Relaxed structures: P4/mmm TiAl(101) on P3121 GaPO4(10-10)

4 cells of TiAl(101) on 1 of GaPO4(10-10), with [10-1] along [1-210]; the film is strained by −1.7% and −1.9% in the plane and +0.8% along its normal. The learned potential PET-MAD placed the film on the substrate, for up to three pairs of terminations. DFT then relaxed up to 6 Å on each side of the interface, with the rest of the substrate held and the rest of the film rigid, and the same atoms of each slab alone.

The interface (20 Al, 15 Ga, 60 O, 15 P and 20 Ti atoms), relaxed in r2SCAN+rVV10:
130
Lattice="4.8423 0 0 0 11.0317 0 0 0 48" pbc="T T F"
O 4.493 2.232 6.931
O 2.364 1.399 8.066
P 3.863 1.833 8.175
Ga 1.389 0.32 9.048
O 4.492 0.606 8.965
O 3.604 8.827 9.249
O 3.915 2.981 9.284
O 1.82 10.299 10.398
P 2.81 9.055 10.451
O 1.912 7.865 10.877
Ga 3.429 2.827 10.961
O 1.737 2.086 11.124
O 3.676 9.445 11.737
O 3.671 4.29 11.941
O 4.412 1.424 12.156
O 4.296 6.685 12.263
Ga 1.127 7.382 12.403
P 1.09 1.75 12.48
Ga 3.424 10.819 12.829
P 3.524 5.516 12.854
O 2.058 5.906 13.037
O 1.767 0.549 13.127
O 1.188 2.978 13.37
O 1.146 8.8 13.588
O 4.077 5.123 14.236
O 4.194 10.399 14.427
Ga 0.229 3.677 14.76
P 0.236 9.193 14.76
O 4.194 7.987 15.093
O 4.077 2.231 15.284
O 1.139 9.586 15.932
O 1.246 4.31 16.129
O 2.047 1.446 16.456
O 1.823 6.722 16.462
P 3.514 1.839 16.652
Ga 3.517 7.354 16.658
Ga 1.096 0 17.055
P 1.093 5.516 17.061
O 4.245 0.633 17.252
O 4.468 5.908 17.257
O 3.668 3.044 17.585
O 3.561 8.8 17.781
O 1.656 5.123 18.43
O 1.773 10.399 18.62
Ga 2.65 3.677 18.954
P 2.657 9.193 18.954
O 1.773 7.987 19.287
O 1.656 2.231 19.478
O 3.561 9.586 20.126
O 3.668 4.31 20.322
O 4.468 1.446 20.65
O 4.245 6.722 20.655
P 1.093 1.839 20.846
Ga 1.096 7.354 20.852
Ga 3.517 0 21.249
P 3.514 5.516 21.255
O 1.823 0.633 21.445
O 2.047 5.908 21.451
O 1.246 3.044 21.779
O 1.139 8.8 21.975
O 4.077 5.123 22.623
O 4.194 10.399 22.814
Ga 0.229 3.677 23.147
P 0.236 9.193 23.147
O 4.194 7.987 23.48
O 4.077 2.231 23.671
O 1.135 9.581 24.332
O 1.246 4.346 24.49
O 1.682 6.808 24.729
O 2.044 1.442 24.815
P 3.518 1.79 25.033
Ga 3.369 7.503 25.034
P 1.064 5.576 25.374
Ga 1.136 11.016 25.497
O 4.258 0.57 25.567
O 4.357 5.851 25.619
O 3.695 2.932 26.047
O 3.354 8.791 26.242
O 1.698 5.249 26.728
Ga 3.395 4.529 26.789
O 1.943 10.688 27.065
P 2.709 9.421 27.531
O 1.715 8.47 28.171
O 4.417 6.928 28.426
O 3.885 9.831 28.4
O 3.914 4.472 28.501
P 4.017 5.783 29.314
Ga 0.191 8.625 29.385
O 2.735 6.073 30.108
O 0.198 5.515 30.473
Al 1.908 0.097 31.673
Al 1.932 2.805 31.71
Al 1.847 5.593 31.692
Ti 4.336 1.432 31.795
Ti 4.217 7.074 31.807
Al 1.908 8.476 31.782
Ti 4.321 9.737 31.833
Ti 4.318 4.139 31.921
Ti 1.104 7.01 33.972
Al 3.438 0.104 34.076
Ti 1.016 1.484 34.097
Al 3.456 2.836 34.103
Ti 1.085 4.242 34.051
Al 3.499 5.626 34.066
Al 3.474 8.386 34.11
Ti 1.048 9.77 34.107
Al 0.168 0.109 36.398
Ti 2.589 1.488 36.398
Al 0.168 2.867 36.398
Ti 2.589 4.246 36.398
Al 0.168 5.625 36.398
Ti 2.589 7.004 36.398
Al 0.168 8.383 36.398
Ti 2.589 9.762 36.398
Al 1.747 0.109 38.727
Ti 4.168 1.487 38.7
Al 1.747 2.867 38.727
Ti 4.168 4.245 38.7
Al 1.747 5.625 38.727
Ti 4.168 7.003 38.7
Al 1.747 8.383 38.727
Ti 4.168 9.76 38.7
Ti 0.911 1.484 41
Ti 0.911 4.242 41
Ti 0.911 7 41
Ti 0.911 9.758 41
Al 3.317 0.104 41.135
Al 3.317 2.862 41.135
Al 3.317 5.62 41.135
Al 3.317 8.377 41.135

The strained slab of P4/mmm TiAl(101) alone (20 Al and 20 Ti atoms), relaxed in r2SCAN+rVV10:
40
Lattice="4.8423 0 0 0 11.0317 0 0 0 23.04" pbc="T T F"
Al 1.852 0.109 6.805
Al 1.852 2.867 6.805
Al 1.852 5.625 6.805
Al 1.852 8.383 6.805
Ti 4.265 1.488 6.942
Ti 4.265 4.246 6.942
Ti 4.265 7.004 6.942
Ti 4.265 9.762 6.942
Al 3.404 0.109 9.194
Ti 0.995 1.488 9.203
Al 3.404 2.867 9.194
Ti 0.995 4.246 9.203
Al 3.404 5.625 9.194
Ti 0.995 7.004 9.203
Al 3.404 8.383 9.193
Ti 0.995 9.762 9.203
Al 0.128 0.11 11.518
Ti 2.549 1.489 11.518
Al 0.128 2.868 11.518
Ti 2.549 4.247 11.518
Al 0.128 5.626 11.518
Ti 2.549 7.005 11.518
Al 0.128 8.383 11.518
Ti 2.549 9.762 11.518
Al 1.707 0.109 13.847
Ti 4.128 1.487 13.82
Al 1.707 2.867 13.847
Ti 4.128 4.245 13.82
Al 1.707 5.625 13.847
Ti 4.128 7.003 13.82
Al 1.707 8.383 13.847
Ti 4.128 9.761 13.82
Ti 0.871 1.485 16.121
Ti 0.871 4.243 16.121
Ti 0.871 7.001 16.121
Ti 0.871 9.759 16.121
Al 3.277 0.104 16.255
Al 3.277 2.862 16.255
Al 3.277 5.62 16.255
Al 3.277 8.378 16.255
